Relaxed structures from a DFT study of La in place of Hf paired with a vacancy of O at the 180° domain wall on (010) in polar orthorhombic (Pca21) HfO2

They can include metastable forms and reference structures, such as a clean host or a free molecule. Learned potentials proposed many of the starting structures, and made any amorphous part.

The defect with the wall at one place (Hf71LaO143, charge +1), relaxed in r2SCAN+rVV10:
215
Lattice="5.0433 5.2312 0 -5.0433 5.2312 0 -0.0006 0.0002 45.3435" pbc="T T T"
O -1.258 1.542 0.008
O 1.272 3.767 0.01
O -1.25 4.074 0.01
O 3.793 4.074 0.01
O -3.779 6.298 0.008
O 1.264 6.298 0.008
O -1.258 6.774 0.008
O 1.272 8.998 0.01
Hf 0.081 2.523 1.215
Hf -2.441 5.318 1.215
Hf 2.603 5.318 1.215
Hf 0.081 7.755 1.215
O 1.806 1.888 2.239
O -0.715 5.953 2.239
O 4.328 5.953 2.239
O 1.806 7.119 2.239
O -0.782 3.368 2.836
O -3.304 4.474 2.837
O 1.739 4.474 2.837
O -0.782 8.599 2.836
Hf -2.518 2.765 3.877
Hf 2.526 2.765 3.877
Hf 0.004 5.076 3.877
Hf 0.004 10.307 3.877
O -1.249 1.408 4.871
O -3.771 6.433 4.871
O 1.273 6.434 4.871
O -1.249 6.639 4.871
O 1.283 3.824 5.248
O -1.238 4.018 5.248
O 3.805 4.018 5.248
O 1.283 9.055 5.248
Hf 0.015 2.45 6.214
Hf -2.507 5.391 6.214
Hf 2.537 5.391 6.214
Hf 0.015 7.682 6.214
O 1.828 1.913 7.219
O -0.694 5.929 7.219
O 4.349 5.929 7.219
O 1.828 7.144 7.219
O -0.681 3.305 7.922
O -3.203 4.536 7.922
O 1.84 4.536 7.922
O -0.681 8.537 7.922
Hf -2.5 2.777 8.886
Hf 2.543 2.777 8.886
Hf 0.022 5.064 8.886
Hf 0.022 10.295 8.886
O -1.25 1.401 9.895
O -3.771 6.439 9.895
O 1.272 6.44 9.895
O -1.25 6.632 9.895
O 1.291 3.81 10.267
O -1.231 4.032 10.267
O 3.813 4.031 10.267
O 1.291 9.041 10.268
Hf 0.004 2.461 11.225
Hf -2.518 5.379 11.225
Hf 2.526 5.38 11.225
Hf 0.004 7.692 11.225
O 1.7 1.829 12.325
O -0.821 6.013 12.325
O 4.222 6.013 12.325
O 1.7 7.06 12.325
O -0.702 3.349 12.887
O -3.223 4.493 12.889
O 1.821 4.493 12.888
O -0.701 8.58 12.888
Hf -2.415 2.703 13.878
Hf -4.937 5.138 13.879
Hf 0.108 5.137 13.877
Hf -2.414 7.934 13.877
O 1.311 3.676 15.124
O -1.211 4.162 15.123
O 3.832 4.163 15.127
O 1.309 8.908 15.125
O -1.294 1.466 15.153
O -3.816 6.373 15.158
O 1.228 6.375 15.155
O -1.294 6.696 15.154
Hf -0.053 2.702 16.304
Hf -2.573 5.137 16.302
Hf 2.467 5.138 16.304
Hf -0.054 7.932 16.303
O -1.782 3.337 17.359
O -4.296 4.495 17.365
O 0.736 4.504 17.355
O -1.78 8.572 17.363
O 0.764 1.869 17.969
O -1.759 5.97 17.965
O 3.283 5.974 17.967
O 0.761 7.1 17.969
Hf -0.01 0.148 18.963
Hf -0.012 5.377 18.969
Hf -2.531 7.692 18.968
Hf 2.504 7.698 18.965
O 1.253 3.818 19.984
O -1.274 4.021 19.993
O 3.778 4.029 19.995
O 1.241 9.049 20.016
O -1.308 1.405 20.364
O -3.833 6.425 20.382
O 1.213 6.438 20.376
O -1.304 6.638 20.364
Hf -0.033 2.762 21.301
Hf -2.55 5.055 21.319
Hf 2.503 5.077 21.298
Hf -0.034 8.004 21.312
O -1.838 3.304 22.34
O 3.192 3.328 22.323
O 0.702 4.514 22.312
O -4.32 4.491 22.441
O 0.636 1.911 23.044
O -1.846 5.937 23.007
O 3.159 5.941 23.059
O 0.647 7.173 23.053
Hf -0.023 5.371 23.928
Hf -2.605 7.686 23.946
Hf -0.08 0.169 24.041
Hf 2.452 7.683 24.007
O -1.317 4.017 24.917
O 1.198 3.799 24.997
O 3.726 3.969 24.978
O 1.182 6.425 25.334
O -1.328 6.601 25.315
O -1.334 1.415 25.404
O -3.843 6.387 25.427
O 1.184 9.086 25.358
Hf -2.397 5.11 26.272
Hf 2.425 5.073 26.337
Hf -0.139 7.855 26.321
Hf -0.074 2.819 26.377
O 0.566 4.664 27.276
O -1.885 3.419 27.374
O 3.371 3.503 27.441
O 0.79 2.036 27.955
O -1.855 6.012 28.002
O 2.971 6.04 27.983
O 0.623 7.434 28.098
La -0.021 0.023 28.909
Hf -0.013 5.416 29.107
Hf -2.525 7.699 29.147
Hf 2.527 7.699 29.133
O 1.21 3.873 29.983
O -1.27 4.041 30.021
O 3.69 3.921 30.16
O 1.309 8.988 30.185
O -1.279 1.399 30.445
O 1.258 6.439 30.406
O -1.234 6.594 30.425
O -3.716 6.546 30.491
Hf 0.004 2.774 31.435
Hf -2.533 5.066 31.463
Hf 2.502 5.068 31.468
Hf -0.019 7.995 31.489
O -1.811 3.31 32.415
O 0.687 4.543 32.39
O -4.363 4.551 32.422
O -1.834 8.539 32.463
O 0.689 1.929 33.139
O -1.806 5.932 33.13
O 3.224 5.928 33.131
O 0.727 7.133 33.129
Hf 0.001 0.169 34.138
Hf 0.008 5.391 34.136
Hf 2.54 7.683 34.133
Hf -2.523 7.674 34.151
O 1.255 3.841 35.078
O -1.262 4.008 35.082
O 3.78 4.009 35.092
O 1.26 9.066 35.075
O -1.254 1.392 35.486
O -3.777 6.452 35.492
O 1.271 6.455 35.482
O -1.247 6.613 35.485
Hf 0.003 2.783 36.467
Hf -2.518 5.057 36.465
Hf 2.524 5.062 36.465
Hf 0.006 8.014 36.462
O -1.825 3.301 37.432
O -4.345 4.537 37.433
O 0.696 4.539 37.432
O -1.827 8.531 37.431
O -1.825 5.92 38.149
O 3.221 5.921 38.149
O 0.699 7.151 38.148
O 0.697 1.92 38.151
Hf 0.001 0.161 39.14
Hf -0.001 5.393 39.139
Hf -2.522 7.679 39.139
Hf 2.521 7.679 39.14
O 1.257 3.826 40.11
O -1.265 4.014 40.11
O 3.779 4.014 40.11
O 1.257 9.057 40.111
O -1.259 1.406 40.49
O -3.781 6.434 40.491
O 1.263 6.434 40.49
O -1.259 6.638 40.49
Hf 0.013 2.765 41.475
Hf -2.509 5.075 41.475
Hf 2.534 5.075 41.475
Hf 0.012 7.997 41.475
O -1.72 3.37 42.524
O -4.241 4.47 42.525
O 0.802 4.47 42.524
O -1.72 8.601 42.524
O 0.725 1.888 43.12
O -1.796 5.952 43.12
O 3.247 5.952 43.121
O 0.725 7.119 43.12
Hf -0.071 0.087 44.137
Hf -0.07 5.318 44.137
Hf -2.592 7.754 44.137
Hf 2.451 7.754 44.137

The defect with the wall at one place (Hf71LaO143, charge +1), relaxed in r2SCAN+rVV10:
215
Lattice="5.0433 5.2312 0 -5.0433 5.2312 0 -0.0006 0.0002 45.3435" pbc="T T T"
O -1.319 4.127 0.016
O 3.725 4.126 0.02
Hf -0.033 2.582 1.164
Hf -2.544 5.375 1.166
Hf 2.499 5.377 1.168
Hf -0.033 7.812 1.164
O 1.702 1.958 2.208
O -0.826 6.024 2.213
O 4.221 6.021 2.212
O 1.704 7.191 2.206
O -0.864 3.427 2.817
O -3.389 4.554 2.82
O 1.658 4.555 2.82
O -0.858 8.653 2.825
Hf -2.618 2.844 3.825
Hf 2.43 2.832 3.827
Hf -0.095 5.148 3.831
Hf 4.953 5.144 3.829
O 1.168 1.272 4.842
O -1.355 1.478 4.835
O 1.163 6.522 4.84
O -1.36 6.707 4.85
O 1.193 3.901 5.217
O -1.333 4.095 5.215
O 3.715 4.092 5.228
O 1.196 9.133 5.24
Hf 2.442 5.48 6.143
Hf -0.084 2.526 6.152
Hf -2.608 5.462 6.18
Hf -0.087 7.763 6.174
O 1.737 1.995 7.173
O -0.786 6.006 7.175
O 4.252 6.005 7.186
O 1.737 7.224 7.194
O -0.793 3.377 7.859
O 1.746 4.623 7.867
O -0.743 8.616 7.919
O -3.291 4.633 7.96
Hf 2.428 2.899 8.821
Hf -0.051 5.118 8.8
Hf -2.608 2.864 8.857
Hf 4.946 5.177 8.863
O 1.173 1.357 9.843
O -1.366 6.699 9.797
O -1.343 1.501 9.858
O 1.165 6.541 9.866
O 1.163 3.876 10.216
O -1.317 4.092 10.168
O 3.671 4.16 10.213
O 1.195 9.219 10.425
Hf -2.5 5.54 11.034
Hf -0.138 2.535 11.224
Hf 2.348 5.457 11.231
Hf -0.123 7.744 11.199
O -0.859 5.999 12.191
O 3.847 6.275 12.318
O 1.495 1.561 12.398
O 1.493 7.292 12.373
O -1.064 8.569 12.721
O -1.086 3.545 12.783
O 1.579 4.388 12.8
La 0.077 10.305 13.79
Hf -0.041 5.056 13.928
Hf -2.388 2.511 14.012
Hf 2.5 2.713 14.001
O 1.362 6.267 14.945
O -1.146 6.596 14.865
O -1.17 1.376 15.079
O -3.601 6.415 15.069
O 1.397 8.886 15.176
O 1.248 3.762 15.263
O -1.204 3.951 15.281
O -1.289 9.076 15.371
Hf 0.077 7.621 16.308
Hf 0.111 2.393 16.405
Hf -2.413 5.308 16.356
Hf 2.584 5.285 16.363
O 4.394 5.845 17.327
O -0.633 5.862 17.269
O 1.869 7.067 17.299
O -3.16 7.066 17.37
O -0.7 3.271 18.005
O -3.219 4.433 17.962
O 1.815 4.429 17.995
O -0.659 8.463 18.006
Hf -2.499 2.7 19.013
Hf 2.569 2.712 19.045
Hf 0.029 5.001 19.027
Hf 0.038 10.218 19.022
O -1.219 1.331 19.961
O -3.738 6.374 19.973
O 1.305 6.378 19.961
O -1.211 6.553 19.961
O 1.284 3.778 20.364
O -1.236 3.942 20.36
O 1.295 8.995 20.354
O -1.229 9.175 20.371
Hf 0.028 2.382 21.349
Hf -2.49 5.33 21.353
Hf 2.554 5.338 21.352
Hf 0.035 7.614 21.356
O -0.665 5.859 22.31
O 4.375 5.861 22.313
O -3.184 7.098 22.308
O 1.857 7.097 22.31
O -0.68 3.251 23.023
O -3.205 4.476 23.024
O 1.844 4.48 23.027
O -0.676 8.48 23.027
Hf -2.505 2.723 24.025
Hf 2.537 2.722 24.022
Hf 0.018 5.008 24.025
Hf 0.015 10.24 24.026
O -1.242 1.347 24.986
O -3.765 6.391 24.983
O 1.279 6.391 24.984
O -1.242 6.577 24.985
O 1.268 3.767 25.366
O -1.254 3.971 25.365
O 3.789 3.971 25.367
O 1.269 8.999 25.366
Hf -0.005 2.413 26.361
Hf -2.526 5.333 26.354
Hf 2.517 5.332 26.355
Hf -0.006 7.644 26.36
O 1.732 1.812 27.393
O -0.792 5.934 27.392
O 4.251 5.935 27.393
O 1.732 7.043 27.393
O -0.73 3.287 27.998
O -3.256 4.459 27.992
O 1.787 4.459 27.992
O -0.73 8.518 27.998
Hf -2.47 2.668 29.02
Hf 0.064 5.101 29.015
Hf -2.47 7.9 29.02
Hf 0.064 10.332 29.015
O -1.279 1.432 30.233
O 1.238 3.658 30.229
O -1.289 4.134 30.216
O 3.754 4.134 30.216
O -3.796 6.36 30.204
O 1.247 6.36 30.204
O -1.278 6.663 30.233
O 1.238 8.889 30.23
Hf -0.11 2.692 31.438
Hf -2.619 5.125 31.433
Hf 2.424 5.125 31.433
Hf -0.11 7.923 31.438
O 0.688 4.504 32.448
O 0.688 9.735 32.448
O -1.829 3.337 32.455
O 3.214 3.336 32.455
O 0.762 1.852 33.046
O -1.763 5.987 33.045
O 3.281 5.987 33.045
O 0.762 7.083 33.046
Hf -0.033 0.148 34.091
Hf -0.033 5.38 34.091
Hf -2.556 7.692 34.097
Hf 2.487 7.692 34.097
O 1.212 3.82 35.078
O -1.311 4.028 35.079
O 3.732 4.028 35.079
O 1.212 9.051 35.078
O -1.315 1.404 35.457
O -3.838 6.445 35.456
O 1.206 6.445 35.456
O -1.315 6.635 35.457
Hf -0.056 2.784 36.427
Hf -2.576 5.071 36.429
Hf 2.467 5.071 36.429
Hf -0.055 8.015 36.427
O -1.874 3.319 37.423
O 3.17 3.319 37.423
O 0.646 4.541 37.423
O 0.646 9.772 37.423
O 0.634 1.93 38.128
O -1.889 5.935 38.128
O 3.154 5.935 38.128
O 0.634 7.161 38.128
Hf -0.072 0.174 39.097
Hf -0.072 5.406 39.097
Hf -2.595 7.695 39.099
Hf 2.448 7.695 39.099
O 1.192 3.842 40.096
O -1.331 4.034 40.096
O 3.712 4.034 40.097
O 1.192 9.073 40.096
O -1.344 1.43 40.471
O -3.866 6.446 40.471
O 1.177 6.446 40.471
O -1.344 6.661 40.471
Hf -0.066 2.787 41.43
Hf -2.586 5.097 41.436
Hf 2.457 5.097 41.436
Hf -0.066 8.018 41.43
O -1.773 3.411 42.52
O 3.271 3.412 42.52
O -4.297 4.473 42.523
O 0.746 4.472 42.522
O 0.633 1.899 43.087
O -1.892 5.984 43.095
O 3.15 5.984 43.096
O 0.634 7.131 43.087
Hf 2.337 2.559 44.082
Hf 4.873 5.35 44.09
Hf -0.169 5.351 44.089
Hf 2.338 7.791 44.083
O -1.379 1.594 45.317
O 1.199 3.811 45.332
O -3.906 6.344 45.33
O 1.137 6.344 45.331
O -1.38 6.825 45.317
O 1.199 9.042 45.333

The defect with the wall at one place (Hf71LaO143, charge +1), relaxed in r2SCAN+rVV10:
215
Lattice="5.0433 5.2312 0 -5.0433 5.2312 0 -0.0006 0.0002 45.3435" pbc="T T T"
O -1.29 1.542 -0.002
O 1.266 3.765 0.01
O -1.256 4.074 0.008
O 3.788 4.074 0.008
O -3.812 6.297 -0.003
O 1.232 6.297 -0.003
O -1.29 6.774 -0.002
O 1.266 8.996 0.01
Hf 0.056 2.522 1.193
Hf -2.466 5.316 1.193
Hf 2.577 5.316 1.193
Hf 0.056 7.753 1.193
O 1.782 1.886 2.229
O -0.74 5.951 2.228
O 4.304 5.951 2.228
O 1.782 7.117 2.228
O -0.793 3.36 2.832
O -3.314 4.478 2.832
O 1.729 4.478 2.832
O -0.792 8.591 2.832
Hf -2.535 2.764 3.856
Hf 2.508 2.763 3.856
Hf -0.014 5.075 3.856
Hf -0.014 10.306 3.856
O -1.272 1.405 4.862
O -3.793 6.433 4.862
O 1.25 6.433 4.862
O -1.272 6.636 4.863
O 1.27 3.821 5.24
O -1.252 4.017 5.24
O 3.791 4.017 5.24
O 1.27 9.053 5.241
Hf -0.004 2.449 6.193
Hf -2.525 5.389 6.193
Hf 2.518 5.388 6.193
Hf -0.003 7.681 6.194
O 1.805 1.907 7.213
O -0.715 5.93 7.211
O 4.328 5.93 7.211
O 1.808 7.14 7.21
O -0.696 3.303 7.912
O -3.216 4.537 7.914
O 1.827 4.535 7.912
O -0.693 8.534 7.914
Hf -2.513 2.778 8.864
Hf 2.53 2.776 8.866
Hf 0.008 5.061 8.865
Hf 0.009 10.296 8.866
O -1.267 1.404 9.885
O -3.789 6.437 9.896
O 1.253 6.439 9.884
O -1.271 6.63 9.888
O 1.282 3.803 10.258
O -1.24 4.034 10.259
O 3.804 4.034 10.255
O 1.284 9.039 10.263
Hf -0.014 2.461 11.208
Hf -2.531 5.376 11.211
Hf 2.513 5.381 11.203
Hf -0.008 7.69 11.2
O 1.661 1.808 12.342
O -0.846 6.027 12.321
O 4.198 6.019 12.319
O 1.679 7.058 12.317
O -0.724 3.351 12.876
O -3.225 4.491 12.896
O 1.805 4.491 12.864
O -0.703 8.598 12.867
Hf -2.402 7.947 13.835
Hf -2.434 2.706 13.862
Hf -4.935 5.146 13.857
Hf 0.09 5.126 13.858
O -1.326 1.47 15.138
O 1.317 3.656 15.097
O -1.215 4.159 15.127
O 3.847 4.172 15.119
O 1.197 6.351 15.148
O -1.321 6.7 15.114
O -3.863 6.328 15.213
O 1.292 8.889 15.152
Hf -0.05 2.675 16.276
Hf -2.592 5.099 16.32
Hf 2.478 5.148 16.279
Hf -0.087 7.894 16.283
O 0.796 4.442 17.343
O -1.767 8.598 17.345
O -1.736 3.33 17.373
O -4.192 4.4 17.547
O 0.755 1.821 17.942
O -1.709 6.017 17.881
O 0.775 7.064 17.92
O 3.273 5.999 17.963
Hf -0.004 5.339 18.885
Hf -2.589 7.714 18.905
Hf -0.067 0.148 19.016
Hf 2.452 7.722 18.965
O -1.323 4.053 19.913
O 1.197 3.768 19.992
O 3.726 3.994 19.977
O 1.17 6.407 20.284
O -1.344 6.617 20.261
O -1.345 1.45 20.352
O -3.856 6.367 20.393
O 1.189 9.055 20.39
Hf -2.403 5.129 21.254
Hf 2.428 5.087 21.314
Hf -0.153 7.835 21.319
Hf -0.081 2.817 21.366
O 0.602 4.657 22.272
O -1.863 3.45 22.378
O 3.391 3.526 22.438
O 0.824 2.02 22.919
O 3.016 6.072 22.937
O -1.796 6.05 22.957
O 0.651 7.424 23.08
La -0.012 0.02 23.887
Hf 0.002 5.42 24.089
Hf -2.511 7.704 24.127
Hf 2.543 7.705 24.115
O 1.221 3.87 24.969
O -1.259 4.048 25.011
O 3.701 3.926 25.148
O 1.32 8.989 25.17
O -1.266 1.401 25.426
O 1.272 6.438 25.39
O -1.223 6.599 25.407
O -3.704 6.546 25.47
Hf 0.014 2.775 26.417
Hf -2.524 5.07 26.447
Hf 2.512 5.069 26.454
Hf -0.009 7.997 26.472
O -1.8 3.311 27.4
O 0.698 4.544 27.376
O -4.353 4.553 27.407
O -1.823 8.54 27.45
O 0.7 1.929 28.122
O -1.796 5.934 28.115
O 3.234 5.93 28.116
O 0.736 7.135 28.114
Hf 0.01 0.171 29.122
Hf 0.017 5.393 29.12
Hf -2.515 7.675 29.135
Hf 2.549 7.685 29.116
O 1.264 3.843 30.062
O -1.254 4.008 30.066
O 3.789 4.01 30.076
O 1.268 9.069 30.059
O -1.247 1.392 30.472
O -3.77 6.456 30.479
O 1.278 6.459 30.469
O -1.241 6.613 30.472
Hf 0.008 2.787 31.449
Hf -2.513 5.057 31.447
Hf 2.53 5.062 31.447
Hf 0.011 8.018 31.444
O -1.828 3.297 32.41
O -4.348 4.544 32.411
O 0.692 4.547 32.41
O -1.831 8.527 32.41
O 0.696 1.926 33.14
O -1.825 5.917 33.139
O 3.221 5.918 33.138
O 0.698 7.157 33.137
Hf 0.01 0.168 34.124
Hf 0.009 5.401 34.124
Hf -2.512 7.676 34.123
Hf 2.53 7.675 34.124
O 1.266 3.842 35.074
O -1.256 4.002 35.074
O 3.788 4.002 35.074
O 1.266 9.072 35.075
O -1.252 1.386 35.485
O -3.774 6.458 35.485
O 1.269 6.458 35.484
O -1.252 6.617 35.484
Hf 0.006 2.784 36.445
Hf -2.515 5.059 36.446
Hf 2.528 5.059 36.446
Hf 0.006 8.016 36.446
O -1.824 3.304 37.426
O -4.346 4.539 37.426
O 0.697 4.539 37.425
O -1.824 8.535 37.425
O 0.688 1.925 38.144
O -1.834 5.919 38.144
O 3.209 5.919 38.144
O 0.688 7.156 38.144
Hf -0.009 0.164 39.12
Hf -0.009 5.395 39.12
Hf -2.531 7.68 39.12
Hf 2.513 7.68 39.12
O 1.252 3.828 40.104
O -1.269 4.015 40.104
O 3.774 4.015 40.104
O 1.252 9.059 40.104
O -1.274 1.41 40.483
O -3.795 6.434 40.484
O 1.248 6.433 40.484
O -1.274 6.641 40.483
Hf 0.002 2.767 41.456
Hf -2.52 5.076 41.456
Hf 2.524 5.076 41.456
Hf 0.002 7.998 41.456
O -1.721 3.379 42.523
O -4.242 4.463 42.523
O 0.801 4.463 42.523
O -1.721 8.611 42.523
O 0.706 1.886 43.11
O -1.816 5.957 43.109
O 3.227 5.957 43.109
O 0.706 7.117 43.11
Hf 2.428 2.523 44.115
Hf -0.095 5.318 44.114
Hf 4.948 5.318 44.114
Hf 2.427 7.755 44.114

The defect with the wall at one place (Hf71LaO143, charge +1), relaxed in r2SCAN+rVV10:
215
Lattice="5.0433 5.2312 0 -5.0433 5.2312 0 -0.0006 0.0002 45.3435" pbc="T T T"
O -1.282 1.531 0.001
O 1.246 3.755 0.002
O -1.275 4.064 0.005
O 3.769 4.064 0.005
O -3.804 6.289 0.002
O 1.239 6.289 0.002
O -1.282 6.762 0.001
O 1.246 8.987 0.002
Hf 0.051 2.514 1.21
Hf -2.47 5.306 1.211
Hf 2.573 5.306 1.211
Hf 0.051 7.746 1.21
O 1.774 1.877 2.233
O -0.748 5.944 2.234
O 4.296 5.944 2.234
O 1.774 7.108 2.233
O -0.822 3.357 2.831
O -3.344 4.464 2.831
O 1.699 4.464 2.831
O -0.822 8.588 2.831
Hf -2.561 2.756 3.874
Hf 2.483 2.756 3.874
Hf -0.039 5.064 3.874
Hf -0.039 10.295 3.874
O -1.296 1.395 4.867
O -3.817 6.425 4.866
O 1.226 6.425 4.866
O -1.296 6.627 4.867
O 1.236 3.815 5.246
O -1.286 4.006 5.246
O 3.757 4.006 5.246
O 1.236 9.046 5.246
Hf -0.035 2.439 6.212
Hf -2.557 5.381 6.212
Hf 2.487 5.382 6.212
Hf -0.035 7.67 6.212
O 1.784 1.908 7.208
O -0.737 5.912 7.208
O 4.306 5.912 7.209
O 1.784 7.139 7.209
O -0.739 3.289 7.926
O -3.261 4.531 7.926
O 1.783 4.531 7.926
O -0.739 8.521 7.927
Hf -2.572 2.774 8.889
Hf 2.471 2.774 8.888
Hf -0.05 5.047 8.888
Hf -0.051 10.278 8.889
O -1.322 1.375 9.873
O -3.844 6.447 9.871
O 1.199 6.446 9.873
O -1.323 6.605 9.872
O 1.215 3.827 10.279
O -1.307 3.995 10.278
O 3.736 3.994 10.28
O 1.215 9.057 10.279
Hf -0.059 2.436 11.215
Hf -2.582 5.388 11.213
Hf 2.462 5.385 11.216
Hf -0.06 7.665 11.215
O 1.765 1.909 12.221
O -0.762 5.915 12.224
O 4.285 5.914 12.224
O 1.761 7.136 12.226
O -0.746 3.29 12.942
O -3.271 4.533 12.943
O 1.782 4.537 12.947
O -0.742 8.511 12.948
Hf -2.581 2.781 13.889
Hf 2.465 2.765 13.897
Hf -0.056 5.055 13.894
Hf -0.057 10.277 13.89
O -1.337 1.386 14.891
O -3.858 6.431 14.884
O 1.188 6.449 14.911
O -1.338 6.61 14.911
O 1.21 3.819 15.281
O -1.313 4.016 15.279
O 3.735 4.007 15.293
O 1.215 9.043 15.308
Hf -0.08 2.454 16.217
Hf -2.606 5.37 16.238
Hf 2.46 5.39 16.206
Hf -0.074 7.68 16.248
O 1.696 1.872 17.234
O -0.852 5.954 17.293
O 4.223 5.954 17.27
O 1.687 7.071 17.349
O -0.796 3.313 17.911
O 1.769 4.491 17.898
O -3.309 4.492 17.983
O -0.73 8.527 17.955
Hf 0.053 5.097 18.848
Hf 2.466 2.726 18.868
Hf -0.033 10.378 18.904
Hf -2.565 2.781 18.951
O -3.766 6.401 19.899
O -1.278 1.518 20.06
O 3.69 4.138 20.142
O -1.305 4.196 20.134
O 1.196 6.457 20.105
O -1.316 6.689 20.057
O 1.174 3.692 20.167
O 1.187 9.088 20.542
Hf -2.512 5.429 21.22
Hf 2.433 5.232 21.298
Hf -0.256 2.786 21.439
Hf -0.203 7.801 21.351
O 0.839 4.551 22.413
O 1.184 1.71 22.538
O 3.536 3.707 22.546
O -1.815 3.756 22.524
O 3.479 6.446 22.607
O -1.387 6.331 22.702
O 0.922 7.324 22.944
La -5.015 5.24 23.865
Hf -2.45 7.747 24.049
Hf 0.036 5.41 24.054
Hf 2.597 7.76 24.081
O 1.221 3.791 24.944
O -1.238 4.102 25.057
O 3.71 3.958 25.16
O 1.332 8.954 25.155
O 1.322 6.389 25.327
O -1.195 6.652 25.307
O -1.231 1.42 25.353
O -3.657 6.525 25.378
Hf 0.037 2.758 26.405
Hf -2.519 5.078 26.442
Hf 2.528 5.064 26.454
Hf 0 7.984 26.463
O -1.766 3.309 27.396
O -4.319 4.535 27.394
O 0.742 4.516 27.369
O -1.778 8.538 27.453
O 0.766 1.892 28.079
O -1.73 5.946 28.067
O 3.293 5.937 28.078
O 0.792 7.104 28.071
Hf 0.037 0.156 29.116
Hf 0.046 5.379 29.11
Hf -2.486 7.668 29.129
Hf 2.576 7.68 29.103
O 1.281 3.823 30.049
O 1.284 9.051 30.044
O -1.236 4.007 30.054
O 3.806 4.008 30.068
O -1.22 1.385 30.448
O 1.303 6.444 30.447
O -1.215 6.604 30.449
O -3.744 6.44 30.458
Hf 0.026 2.775 31.448
Hf -2.493 5.045 31.447
Hf 2.548 5.052 31.447
Hf 0.03 8.006 31.442
O -1.809 3.284 32.399
O -4.327 4.532 32.401
O 0.713 4.535 32.4
O -1.811 8.514 32.4
O 0.721 1.909 33.125
O -1.8 5.91 33.124
O 3.247 5.912 33.123
O 0.724 7.139 33.122
Hf 0.027 0.155 34.124
Hf 0.026 5.387 34.125
Hf -2.495 7.665 34.124
Hf 2.548 7.665 34.125
O 1.276 3.827 35.067
O -1.246 3.993 35.066
O 3.798 3.993 35.067
O 1.276 9.058 35.067
O -1.234 1.374 35.474
O -3.756 6.445 35.474
O 1.288 6.446 35.474
O -1.234 6.605 35.474
Hf 0.018 2.773 36.451
Hf -2.504 5.047 36.451
Hf 2.539 5.047 36.451
Hf 0.018 8.004 36.451
O -1.815 3.29 37.42
O -4.337 4.53 37.42
O 0.707 4.53 37.42
O -1.815 8.521 37.42
O 0.701 1.909 38.138
O -1.82 5.911 38.138
O 3.223 5.91 38.138
O 0.701 7.14 38.138
Hf 0 0.15 39.128
Hf 0 5.381 39.128
Hf -2.522 7.669 39.128
Hf 2.522 7.669 39.128
O 1.254 3.814 40.101
O -1.268 4.005 40.102
O 3.775 4.005 40.102
O 1.254 9.046 40.101
O -1.263 1.396 40.48
O -3.785 6.424 40.48
O 1.258 6.424 40.48
O -1.263 6.627 40.48
Hf 0.005 2.756 41.466
Hf -2.517 5.064 41.467
Hf 2.526 5.064 41.467
Hf 0.005 7.987 41.466
O -1.73 3.359 42.518
O -4.252 4.46 42.518
O 0.792 4.46 42.518
O -1.73 8.591 42.518
O 0.709 1.875 43.112
O -1.813 5.943 43.112
O 3.231 5.943 43.112
O 0.709 7.106 43.112
Hf -0.091 5.305 44.13
Hf 4.953 5.305 44.13
Hf -2.613 7.744 44.129
Hf 2.43 7.744 44.129
